Relaxed structures from a DFT study of an adlayer of Me-amd on Ru(10-15)

They can include metastable forms and reference structures, such as a clean host or a free molecule. Learned potentials proposed many of the starting structures, and made any amorphous part.

A slab (C16H36N8Ru100), relaxed in rev-vdW-DF2 with the first 50 atoms held:
160
Lattice="14.2115 0 0 -6.4626 11.9131 0 0 0 25" pbc="T T F"
Ru 7.378 0.919 6
Ru 6.086 3.301 6
Ru 4.793 5.684 6
Ru 3.501 8.067 6
Ru 2.208 10.449 6
Ru 0.273 0.148 6.134
Ru -1.02 2.53 6.134
Ru -2.312 4.913 6.134
Ru -3.605 7.296 6.134
Ru -4.897 9.678 6.134
Ru 4.793 1.058 6.803
Ru 3.501 3.441 6.803
Ru 2.208 5.824 6.803
Ru 0.916 8.206 6.803
Ru -0.377 10.589 6.803
Ru 11.899 0.287 6.937
Ru 10.607 2.67 6.937
Ru 9.314 5.053 6.937
Ru 8.022 7.435 6.937
Ru 6.729 9.818 6.937
Ru 2.208 1.198 7.607
Ru 0.916 3.581 7.607
Ru -0.377 5.963 7.607
Ru -1.669 8.346 7.607
Ru -2.962 10.729 7.607
Ru 9.314 0.427 7.741
Ru 8.022 2.81 7.741
Ru 6.729 5.192 7.741
Ru 5.437 7.575 7.741
Ru 4.144 9.957 7.741
Ru -0.377 1.338 8.411
Ru -1.669 3.72 8.411
Ru -2.962 6.103 8.411
Ru -4.254 8.485 8.411
Ru -5.547 10.868 8.411
Ru 6.729 0.567 8.544
Ru 5.437 2.949 8.544
Ru 4.144 5.332 8.544
Ru 2.852 7.714 8.544
Ru 1.559 10.097 8.544
Ru 11.25 1.477 9.214
Ru 9.957 3.86 9.214
Ru 8.665 6.242 9.214
Ru 7.372 8.625 9.214
Ru 6.08 11.008 9.214
Ru 4.144 0.706 9.348
Ru 2.852 3.089 9.348
Ru 1.559 5.471 9.348
Ru 0.267 7.854 9.348
Ru -1.026 10.237 9.348
Ru 8.665 1.618 10.01
Ru 7.377 4.006 10.023
Ru 6.084 6.388 10.023
Ru 4.799 8.77 10.022
Ru 3.502 11.143 10.008
Ru 1.573 0.859 10.123
Ru 0.27 3.237 10.114
Ru -1.022 5.613 10.118
Ru -2.314 7.993 10.113
Ru -3.596 10.383 10.118
Ru 6.085 1.762 10.761
Ru 4.792 4.141 10.782
Ru 3.501 6.514 10.778
Ru 2.207 8.91 10.784
Ru 0.909 11.291 10.79
Ru 13.174 0.996 10.946
Ru 9.306 8.13 10.941
Ru 8.005 10.514 10.928
Ru 11.885 3.363 10.954
Ru 10.595 5.734 10.951
Ru 0.884 6.646 11.613
Ru -0.413 9.039 11.643
Ru -1.687 11.43 11.646
Ru 10.582 1.108 11.715
Ru 3.486 1.898 11.65
Ru 9.283 3.49 11.71
Ru 2.194 4.254 11.651
Ru 8.005 5.896 11.734
Ru 6.726 8.26 11.734
Ru 5.42 10.656 11.716
Ru 0.877 2.026 12.343
Ru -0.436 4.41 12.349
Ru -1.687 6.779 12.324
Ru -2.979 9.183 12.313
Ru -4.284 11.576 12.318
Ru 7.947 1.229 12.476
Ru 6.676 3.604 12.473
Ru 5.38 5.987 12.473
Ru 2.79 10.781 12.469
Ru 4.125 8.393 12.553
Ru 12.586 2.229 13.133
Ru 11.265 4.545 13.134
Ru 10.044 7.032 13.148
Ru 8.742 9.363 13.123
Ru 7.429 11.74 13.077
Ru 2.825 6.174 13.23
Ru 1.547 8.58 13.239
Ru 0.333 10.941 13.226
Ru 5.447 1.4 13.288
Ru 4.197 3.797 13.312
H 6.176 9.612 14.487
N 4.415 8.514 14.672
N 10.236 3.782 14.769
H 8.963 5.457 14.828
N 11.547 1.864 14.863
H 8.107 3.913 14.894
N 2.359 7.486 14.915
H 12.777 0.2 15.138
C 9.019 4.443 15.242
H -2.244 6.098 15.159
H 0.507 6.555 15.151
N -3.813 7.489 15.157
C 5.65 9.019 15.249
N 9.084 9.408 15.162
H -5.878 11.365 15.176
H 4.582 11.724 15.151
N 5.051 1.416 15.286
C 10.469 2.555 15.259
N 4.666 3.702 15.329
H -1.678 11.26 15.255
H 4.666 5.782 15.382
C 11.789 0.562 15.473
C 3.482 8.066 15.48
H 6.324 8.186 15.528
H 8.467 1.982 15.754
C 1.304 6.955 15.793
C -4.372 8.512 15.813
C -2.8 6.715 15.88
C -5.562 10.587 15.9
C 5.028 0.133 15.986
C 4.925 2.559 15.978
C 4.788 4.947 16.083
H 5.472 9.653 16.134
C 9.468 1.951 16.218
H 8.995 4.516 16.346
H 9.688 0.907 16.45
H 1.673 6.128 16.425
H -2.073 7.37 16.39
H 0.867 7.741 16.434
H -0.456 11.797 16.438
H -4.745 11.046 16.485
H 11.825 0.619 16.577
H 5.782 5.047 16.559
H -3.243 6.026 16.623
H 7.797 10.385 16.575
H 4.252 0.106 16.773
H 4.015 5.034 16.869
C 3.631 8.163 16.976
H 9.417 2.518 17.161
H 4.611 7.778 17.293
C -4.129 8.679 17.298
H 3.579 9.218 17.294
C 5.111 2.585 17.476
H 2.853 7.61 17.508
H -3.247 9.315 17.487
H 5.962 3.235 17.735
H -3.949 7.714 17.782
H 9.224 9.152 17.788
H 5.313 1.592 17.885
H 4.226 3 17.983

A slab (C16H36N8Ru100), relaxed in rev-vdW-DF2 with the first 50 atoms held:
160
Lattice="14.2115 0 0 -6.4626 11.9131 0 0 0 25" pbc="T T F"
Ru 7.378 0.919 6
Ru 6.086 3.301 6
Ru 4.793 5.684 6
Ru 3.501 8.067 6
Ru 2.208 10.449 6
Ru 0.273 0.148 6.134
Ru -1.02 2.53 6.134
Ru -2.312 4.913 6.134
Ru -3.605 7.296 6.134
Ru -4.897 9.678 6.134
Ru 4.793 1.058 6.803
Ru 3.501 3.441 6.803
Ru 2.208 5.824 6.803
Ru 0.916 8.206 6.803
Ru -0.377 10.589 6.803
Ru 11.899 0.287 6.937
Ru 10.607 2.67 6.937
Ru 9.314 5.053 6.937
Ru 8.022 7.435 6.937
Ru 6.729 9.818 6.937
Ru 2.208 1.198 7.607
Ru 0.916 3.581 7.607
Ru -0.377 5.963 7.607
Ru -1.669 8.346 7.607
Ru -2.962 10.729 7.607
Ru 9.314 0.427 7.741
Ru 8.022 2.81 7.741
Ru 6.729 5.192 7.741
Ru 5.437 7.575 7.741
Ru 4.144 9.957 7.741
Ru -0.377 1.338 8.411
Ru -1.669 3.72 8.411
Ru -2.962 6.103 8.411
Ru -4.254 8.485 8.411
Ru -5.547 10.868 8.411
Ru 6.729 0.567 8.544
Ru 5.437 2.949 8.544
Ru 4.144 5.332 8.544
Ru 2.852 7.714 8.544
Ru 1.559 10.097 8.544
Ru 11.25 1.477 9.214
Ru 9.957 3.86 9.214
Ru 8.665 6.242 9.214
Ru 7.372 8.625 9.214
Ru 6.08 11.008 9.214
Ru 4.144 0.706 9.348
Ru 2.852 3.089 9.348
Ru 1.559 5.471 9.348
Ru 0.267 7.854 9.348
Ru -1.026 10.237 9.348
Ru 8.668 1.616 10.013
Ru 7.374 4.012 10.012
Ru 6.091 6.388 10.025
Ru 4.794 8.763 10.021
Ru 3.5 11.15 10.021
Ru 1.565 0.848 10.114
Ru 0.269 3.232 10.111
Ru -1.016 5.615 10.118
Ru -2.305 7.996 10.118
Ru -3.6 10.387 10.119
Ru 6.085 1.759 10.79
Ru 4.795 4.141 10.785
Ru 3.491 6.531 10.78
Ru 2.206 8.908 10.78
Ru 0.913 11.29 10.763
Ru 13.172 0.991 10.936
Ru 11.887 3.362 10.948
Ru 9.304 8.127 10.938
Ru 8.006 10.511 10.93
Ru 10.603 5.734 10.95
Ru 3.471 1.869 11.647
Ru 2.174 4.268 11.608
Ru 0.887 6.67 11.648
Ru -0.385 9.037 11.646
Ru -1.681 11.417 11.646
Ru 10.579 1.112 11.723
Ru 9.286 3.498 11.707
Ru 8.023 5.893 11.72
Ru 6.715 8.272 11.737
Ru 5.405 10.637 11.743
Ru 0.883 2.023 12.334
Ru -0.426 4.405 12.342
Ru -1.683 6.782 12.326
Ru -2.979 9.196 12.31
Ru -4.301 11.563 12.335
Ru 7.952 1.222 12.479
Ru 6.681 3.61 12.472
Ru 4.076 8.394 12.476
Ru 2.782 10.778 12.475
Ru 5.403 6.022 12.563
Ru 12.617 2.234 13.119
Ru 11.276 4.535 13.135
Ru 10.062 7.03 13.142
Ru 8.743 9.35 13.128
Ru 7.41 11.728 13.074
Ru 5.479 1.458 13.225
Ru 4.156 3.748 13.236
Ru 2.835 6.146 13.233
Ru 1.589 8.589 13.311
Ru 0.264 10.945 13.289
H 7.479 7.101 14.515
N 5.637 6.139 14.687
N 10.364 3.763 14.829
N 11.739 1.901 14.92
N 3.637 5.003 14.907
H 9.117 5.435 14.937
H 8.239 3.898 15.002
H 1.825 3.986 15.118
N -3.724 7.517 15.132
H -2.206 6.067 15.167
N 8.892 9.192 15.174
H -1.831 11.533 15.235
H 13.195 0.485 15.344
C 10.648 2.556 15.336
C 9.161 4.417 15.337
C 6.738 6.872 15.289
N 1.703 8.982 15.341
N 0.029 10.586 15.281
H 5.075 11.718 15.286
H 3.41 7.795 15.424
H 7.094 10.209 15.384
C 4.748 5.592 15.484
C 12.138 0.679 15.602
H 6.378 7.833 15.702
C 2.604 4.406 15.769
C -2.592 6.875 15.803
C -4.377 8.474 15.799
H 8.672 1.994 15.935
H -1.76 7.586 15.968
C 0.888 9.831 15.982
C 8.016 10.047 15.963
C -1.045 11.302 15.97
H 7.233 6.305 16.097
C 2.777 8.365 16.115
H -5.74 11.034 16.168
C 9.699 1.922 16.326
H 5.767 0.343 16.407
H 3.009 3.588 16.389
H 9.165 4.477 16.442
H 2.13 5.162 16.42
H 9.92 0.861 16.475
H 3.417 9.12 16.611
H 12.099 0.78 16.703
H -2.882 6.429 16.772
H -1.509 10.692 16.766
H 2.391 7.674 16.888
H 7.723 9.585 16.923
C 4.923 5.621 16.978
C -4.031 8.756 17.244
H 9.722 2.428 17.305
H 5.81 5.034 17.267
H 5.095 6.651 17.326
H -2.942 8.742 17.384
H 4.057 5.216 17.508
C 0.981 9.949 17.485
H -4.401 9.734 17.567
H 1.995 10.266 17.774
H 9.761 7.989 17.916
H 0.276 10.68 17.888
H 0.8 8.979 17.975

A slab (C16H36N8Ru100), relaxed in rev-vdW-DF2 with the first 50 atoms held:
160
Lattice="14.2115 0 0 -6.4626 11.9131 0 0 0 25" pbc="T T F"
Ru 7.378 0.919 6
Ru 6.086 3.301 6
Ru 4.793 5.684 6
Ru 3.501 8.067 6
Ru 2.208 10.449 6
Ru 0.273 0.148 6.134
Ru -1.02 2.53 6.134
Ru -2.312 4.913 6.134
Ru -3.605 7.296 6.134
Ru -4.897 9.678 6.134
Ru 4.793 1.058 6.803
Ru 3.501 3.441 6.803
Ru 2.208 5.824 6.803
Ru 0.916 8.206 6.803
Ru -0.377 10.589 6.803
Ru 11.899 0.287 6.937
Ru 10.607 2.67 6.937
Ru 9.314 5.053 6.937
Ru 8.022 7.435 6.937
Ru 6.729 9.818 6.937
Ru 2.208 1.198 7.607
Ru 0.916 3.581 7.607
Ru -0.377 5.963 7.607
Ru -1.669 8.346 7.607
Ru -2.962 10.729 7.607
Ru 9.314 0.427 7.741
Ru 8.022 2.81 7.741
Ru 6.729 5.192 7.741
Ru 5.437 7.575 7.741
Ru 4.144 9.957 7.741
Ru -0.377 1.338 8.411
Ru -1.669 3.72 8.411
Ru -2.962 6.103 8.411
Ru -4.254 8.485 8.411
Ru -5.547 10.868 8.411
Ru 6.729 0.567 8.544
Ru 5.437 2.949 8.544
Ru 4.144 5.332 8.544
Ru 2.852 7.714 8.544
Ru 1.559 10.097 8.544
Ru 11.25 1.477 9.214
Ru 9.957 3.86 9.214
Ru 8.665 6.242 9.214
Ru 7.372 8.625 9.214
Ru 6.08 11.008 9.214
Ru 4.144 0.706 9.348
Ru 2.852 3.089 9.348
Ru 1.559 5.471 9.348
Ru 0.267 7.854 9.348
Ru -1.026 10.237 9.348
Ru 8.668 1.616 10.013
Ru 7.374 4.011 10.012
Ru 6.091 6.388 10.025
Ru 4.794 8.763 10.021
Ru 3.5 11.15 10.021
Ru 1.565 0.848 10.114
Ru 0.27 3.232 10.111
Ru -1.016 5.615 10.118
Ru -2.305 7.996 10.118
Ru -3.6 10.387 10.119
Ru 6.085 1.759 10.79
Ru 4.795 4.141 10.785
Ru 3.491 6.531 10.779
Ru 2.206 8.908 10.781
Ru 0.913 11.29 10.764
Ru 13.172 0.991 10.936
Ru 11.887 3.362 10.949
Ru 9.305 8.127 10.938
Ru 8.006 10.511 10.93
Ru 10.603 5.734 10.95
Ru 3.471 1.869 11.647
Ru 2.174 4.268 11.608
Ru 0.887 6.67 11.648
Ru -0.385 9.036 11.646
Ru -1.681 11.417 11.647
Ru 10.579 1.112 11.724
Ru 9.286 3.498 11.708
Ru 8.023 5.892 11.72
Ru 6.715 8.272 11.737
Ru 5.405 10.637 11.743
Ru 0.883 2.023 12.334
Ru -0.425 4.405 12.342
Ru -1.683 6.781 12.327
Ru -2.979 9.196 12.31
Ru -4.301 11.563 12.335
Ru 7.953 1.223 12.479
Ru 6.681 3.609 12.472
Ru 4.078 8.393 12.474
Ru 2.784 10.779 12.474
Ru 5.403 6.022 12.563
Ru 12.618 2.234 13.12
Ru 11.277 4.536 13.135
Ru 10.062 7.03 13.142
Ru 8.742 9.35 13.127
Ru 7.409 11.728 13.074
Ru 5.48 1.457 13.225
Ru 4.156 3.747 13.236
Ru 2.835 6.146 13.233
Ru 1.591 8.59 13.309
Ru 0.265 10.943 13.289
H 7.479 7.097 14.516
N 5.637 6.136 14.687
N 10.368 3.766 14.831
N 11.747 1.907 14.926
N 3.634 5.004 14.906
H 9.124 5.44 14.945
H 8.243 3.905 15.002
H 1.814 4.001 15.116
N -3.729 7.516 15.133
H -2.207 6.07 15.171
N 8.886 9.19 15.174
C 10.654 2.561 15.341
C 9.165 4.42 15.341
C 6.74 6.864 15.291
N 1.743 9 15.335
N 0.066 10.602 15.289
H -1.798 11.54 15.27
H 5.089 11.725 15.301
H 13.206 0.498 15.357
H 3.447 7.806 15.4
H 7.089 10.211 15.377
C 4.751 5.582 15.483
C 12.149 0.689 15.614
H 6.382 7.822 15.71
C 2.599 4.41 15.768
C -2.597 6.876 15.806
C -4.384 8.472 15.8
H 8.679 2.014 15.956
H -1.767 7.589 15.975
C 0.942 9.858 15.981
C 8.008 10.045 15.96
C -0.994 11.324 15.99
H 7.237 6.291 16.094
C 2.831 8.39 16.095
H -5.747 11.031 16.17
C 9.709 1.927 16.334
H 5.823 0.375 16.401
H 2.999 3.583 16.38
H 9.169 4.475 16.446
H 2.135 5.166 16.426
H 9.921 0.862 16.47
H 3.485 9.15 16.564
H 12.109 0.796 16.714
H -2.888 6.428 16.774
H -1.435 10.727 16.808
H 2.459 7.714 16.887
H 7.708 9.582 16.917
C 4.936 5.59 16.976
H 5.828 5.002 17.248
C -4.038 8.753 17.245
H 9.748 2.422 17.319
H 5.107 6.616 17.338
H -2.948 8.764 17.379
H 4.077 5.173 17.506
C 1.07 10.001 17.479
H -4.428 9.721 17.577
H 2.095 10.309 17.74
H 9.776 7.972 17.914
H 0.384 10.751 17.884
H 0.885 9.044 17.991

A slab (C16H36N8Ru100), relaxed in rev-vdW-DF2 with the first 50 atoms held:
160
Lattice="14.2115 0 0 -6.4626 11.9131 0 0 0 25" pbc="T T F"
Ru 7.378 0.919 6
Ru 6.086 3.301 6
Ru 4.793 5.684 6
Ru 3.501 8.067 6
Ru 2.208 10.449 6
Ru 0.273 0.148 6.134
Ru -1.02 2.53 6.134
Ru -2.312 4.913 6.134
Ru -3.605 7.296 6.134
Ru -4.897 9.678 6.134
Ru 4.793 1.058 6.803
Ru 3.501 3.441 6.803
Ru 2.208 5.824 6.803
Ru 0.916 8.206 6.803
Ru -0.377 10.589 6.803
Ru 11.899 0.287 6.937
Ru 10.607 2.67 6.937
Ru 9.314 5.053 6.937
Ru 8.022 7.435 6.937
Ru 6.729 9.818 6.937
Ru 2.208 1.198 7.607
Ru 0.916 3.581 7.607
Ru -0.377 5.963 7.607
Ru -1.669 8.346 7.607
Ru -2.962 10.729 7.607
Ru 9.314 0.427 7.741
Ru 8.022 2.81 7.741
Ru 6.729 5.192 7.741
Ru 5.437 7.575 7.741
Ru 4.144 9.957 7.741
Ru -0.377 1.338 8.411
Ru -1.669 3.72 8.411
Ru -2.962 6.103 8.411
Ru -4.254 8.485 8.411
Ru -5.547 10.868 8.411
Ru 6.729 0.567 8.544
Ru 5.437 2.949 8.544
Ru 4.144 5.332 8.544
Ru 2.852 7.714 8.544
Ru 1.559 10.097 8.544
Ru 11.25 1.477 9.214
Ru 9.957 3.86 9.214
Ru 8.665 6.242 9.214
Ru 7.372 8.625 9.214
Ru 6.08 11.008 9.214
Ru 4.144 0.706 9.348
Ru 2.852 3.089 9.348
Ru 1.559 5.471 9.348
Ru 0.267 7.854 9.348
Ru -1.026 10.237 9.348
Ru 8.663 1.619 10.018
Ru 7.373 4.003 10.022
Ru 6.089 6.388 10.026
Ru 4.792 8.77 10.018
Ru 3.504 11.147 10.015
Ru 1.569 0.852 10.122
Ru 0.281 3.23 10.126
Ru -1.014 5.614 10.122
Ru -2.307 7.995 10.122
Ru -3.595 10.379 10.12
Ru 6.073 1.755 10.766
Ru 4.786 4.145 10.779
Ru 3.498 6.527 10.76
Ru 2.202 8.908 10.785
Ru 0.917 11.294 10.765
Ru 10.597 5.74 10.939
Ru 9.296 8.137 10.946
Ru 8.013 10.518 10.939
Ru 13.172 0.997 10.955
Ru 11.883 3.364 10.956
Ru -0.403 9.037 11.648
Ru -1.683 11.424 11.648
Ru 10.58 1.117 11.701
Ru 3.49 1.888 11.651
Ru 9.28 3.495 11.726
Ru 2.195 4.265 11.652
Ru 7.996 5.88 11.733
Ru 0.896 6.647 11.655
Ru 6.701 8.274 11.732
Ru 5.427 10.655 11.721
Ru 0.879 2.027 12.343
Ru -0.412 4.388 12.346
Ru -1.71 6.788 12.345
Ru -2.998 9.167 12.342
Ru -4.272 11.543 12.327
Ru 7.928 1.242 12.476
Ru 6.669 3.597 12.469
Ru 5.38 6.026 12.467
Ru 4.08 8.375 12.479
Ru 2.786 10.771 12.469
Ru 11.342 4.599 13.119
Ru 9.998 6.968 13.084
Ru 8.697 9.374 13.138
Ru 12.52 2.205 13.152
Ru 1.609 8.583 13.213
Ru 7.507 11.748 13.153
Ru 5.448 1.375 13.301
Ru 4.188 3.847 13.291
Ru 2.851 6.174 13.281
Ru 0.306 10.941 13.291
H 5.251 11.73 14.728
N 11.291 1.874 14.806
H 9.995 0.183 14.936
H 3.067 1.643 14.902
N 10.618 4.094 14.947
H 7.805 7.214 14.866
N 7.961 9.287 15.053
C 11.017 0.497 15.229
N 4.94 0.756 15.188
H 6.478 3.514 15.166
N 7.726 11.585 15.2
C 10.508 2.82 15.349
N 4.568 4.36 15.269
N 2.783 5.841 15.298
H 10.255 6.123 15.311
N 0.192 11.108 15.336
H 0.413 1.706 15.382
H 8.786 5.1 15.387
H 1.007 6.936 15.371
C 9.861 5.135 15.632
C 7.663 7.982 15.638
H 1.859 9.871 15.558
C 3.635 1.167 15.713
H 8.735 1.739 15.846
C 7.728 10.384 15.79
C 5.803 3.931 15.928
C -0.798 11.803 15.914
C 0.082 0.878 16.024
C 3.737 5.159 15.951
H 6.607 7.915 15.964
H 3.056 0.293 16.057
C 1.75 6.527 16.071
C 1.069 10.309 16.188
H 11.127 0.371 16.323
C 9.449 2.417 16.348
H 6.318 4.776 16.42
H 13.324 1.178 16.458
H 3.714 1.898 16.539
H 8.318 7.749 16.498
H 5.632 3.134 16.675
H 8.886 3.274 16.727
H 9.995 5.097 16.729
H 1.215 5.834 16.745
H 2.16 7.361 16.669
H 0.527 9.484 16.684
H 0.816 0.754 16.839
H 1.564 10.921 16.966
H 9.875 1.872 17.204
C 7.45 10.233 17.265
C 3.882 5.335 17.443
H 6.579 9.576 17.413
C -1.114 11.574 17.372
H -1.61 10.597 17.509
H 4.323 6.322 17.672
H 7.232 11.192 17.744
H 4.69 0.435 17.776
H 8.298 9.762 17.787
H 4.519 4.566 17.892
H 2.903 5.3 17.936
H -0.196 11.555 17.974

A slab (C20H45N10Ru100), relaxed in rev-vdW-DF2 with the first 50 atoms held:
175
Lattice="14.2115 0 0 -6.4626 11.9131 0 0 0 25" pbc="T T F"
Ru 7.378 0.919 6
Ru 6.086 3.301 6
Ru 4.793 5.684 6
Ru 3.501 8.067 6
Ru 2.208 10.449 6
Ru 0.273 0.148 6.134
Ru -1.02 2.53 6.134
Ru -2.312 4.913 6.134
Ru -3.605 7.296 6.134
Ru -4.897 9.678 6.134
Ru 4.793 1.058 6.803
Ru 3.501 3.441 6.803
Ru 2.208 5.824 6.803
Ru 0.916 8.206 6.803
Ru -0.377 10.589 6.803
Ru 11.899 0.287 6.937
Ru 10.607 2.67 6.937
Ru 9.314 5.053 6.937
Ru 8.022 7.435 6.937
Ru 6.729 9.818 6.937
Ru 2.208 1.198 7.607
Ru 0.916 3.581 7.607
Ru -0.377 5.963 7.607
Ru -1.669 8.346 7.607
Ru -2.962 10.729 7.607
Ru 9.314 0.427 7.741
Ru 8.022 2.81 7.741
Ru 6.729 5.192 7.741
Ru 5.437 7.575 7.741
Ru 4.144 9.957 7.741
Ru -0.377 1.338 8.411
Ru -1.669 3.72 8.411
Ru -2.962 6.103 8.411
Ru -4.254 8.485 8.411
Ru -5.547 10.868 8.411
Ru 6.729 0.567 8.544
Ru 5.437 2.949 8.544
Ru 4.144 5.332 8.544
Ru 2.852 7.714 8.544
Ru 1.559 10.097 8.544
Ru 11.25 1.477 9.214
Ru 9.957 3.86 9.214
Ru 8.665 6.242 9.214
Ru 7.372 8.625 9.214
Ru 6.08 11.008 9.214
Ru 4.144 0.706 9.348
Ru 2.852 3.089 9.348
Ru 1.559 5.471 9.348
Ru 0.267 7.854 9.348
Ru -1.026 10.237 9.348
Ru 8.672 1.626 10.03
Ru 7.378 4 10.029
Ru 6.082 6.383 10.022
Ru 4.784 8.763 10.009
Ru 3.502 11.152 10.019
Ru 1.568 0.852 10.119
Ru 0.269 3.234 10.128
Ru -1.021 5.609 10.128
Ru -2.315 7.987 10.119
Ru -3.591 10.384 10.121
Ru 6.071 1.753 10.778
Ru 4.776 4.149 10.784
Ru 3.502 6.522 10.756
Ru 2.197 8.889 10.791
Ru 0.915 11.301 10.775
Ru 11.877 3.354 10.934
Ru 9.287 8.134 10.94
Ru 8.006 10.52 10.934
Ru 13.179 0.972 10.954
Ru 10.587 5.75 10.962
Ru 0.89 6.639 11.645
Ru -0.408 9.037 11.637
Ru -1.684 11.427 11.638
Ru 3.491 1.887 11.65
Ru 2.183 4.258 11.654
Ru 8.002 5.913 11.71
Ru 6.69 8.269 11.724
Ru 5.437 10.633 11.699
Ru 10.552 1.064 11.791
Ru 9.231 3.509 11.802
Ru 0.873 2.037 12.344
Ru -0.421 4.379 12.343
Ru -1.668 6.781 12.323
Ru -2.996 9.193 12.31
Ru -4.288 11.533 12.321
Ru 7.967 1.253 12.548
Ru 6.596 3.6 12.477
Ru 5.351 6.011 12.477
Ru 4.07 8.359 12.478
Ru 2.761 10.717 12.469
Ru 12.56 2.189 13.096
Ru 10.084 7.012 13.147
Ru 8.643 9.35 13.126
Ru 11.272 4.569 13.156
Ru 1.585 8.56 13.216
Ru 7.53 11.746 13.155
Ru 5.422 1.361 13.313
Ru 4.146 3.841 13.324
Ru 2.836 6.184 13.282
Ru 0.271 10.91 13.292
N 10.686 1.344 13.896
N 9.539 3.448 13.881
C 9.47 2.05 14.219
H 5.277 11.491 14.343
H 8.765 5.338 14.36
H 7.604 4.012 14.612
H 3.515 11.345 14.574
C 10.854 0.124 14.689
C 8.679 4.297 14.709
H -2.923 9.306 14.699
H 7.489 7.23 14.79
H 3 1.731 14.899
N -3.181 7.237 15.002
N 4.771 0.63 15.13
H 0.541 6.556 15.085
N 7.954 9.246 15.058
N -2.565 5.007 15.193
N 2.453 5.732 15.235
N 7.66 11.538 15.216
N 0.029 10.995 15.333
H -0.074 1.7 15.405
H 12.154 2.997 15.412
N 4.211 4.228 15.366
C -2.94 8.577 15.533
H 2.767 0.127 15.618
C 3.436 1.008 15.599
C 8.841 1.718 15.566
H 5.864 2.98 15.586
C 7.647 7.93 15.622
H 1.763 9.873 15.634
H 8.665 0.643 15.658
H 7.865 2.201 15.67
C -2.733 6.203 15.742
H 10.963 0.351 15.767
H 8.965 4.251 15.776
C 7.727 10.338 15.805
C 1.265 6.295 15.872
C -1.02 11.642 15.864
C 12.054 3.897 16.04
C 3.314 5.017 15.972
H -1.964 8.651 16.043
C -0.139 0.817 16.057
C 5.297 3.699 16.186
H 8.473 7.537 16.246
H 6.717 7.946 16.216
H -3.741 8.917 16.218
C 0.876 10.185 16.206
H 9.488 2.046 16.408
H 1.492 7.21 16.45
H -1.177 4.071 16.52
H 5.983 4.504 16.513
H 0.78 5.562 16.543
H 0.363 9.266 16.546
H 13.134 0.883 16.638
H 3.449 1.467 16.606
H 0.707 0.864 16.768
H 11.311 3.666 16.829
H 4.932 3.172 17.086
H 1.219 10.743 17.097
C -2.415 6.415 17.207
C 7.541 10.222 17.299
H -2.525 10.979 17.256
C -1.49 11.354 17.271
H -1.336 6.586 17.36
C 3.309 5.12 17.479
H -2.953 7.279 17.614
H 6.484 10.374 17.578
H 7.856 9.244 17.676
H 4.306 5.416 17.84
H -2.69 5.533 17.798
H 2.588 5.86 17.837
H -0.869 10.612 17.779
H 8.122 10.995 17.822
H 4.968 0.362 17.876
H 3.072 4.15 17.948
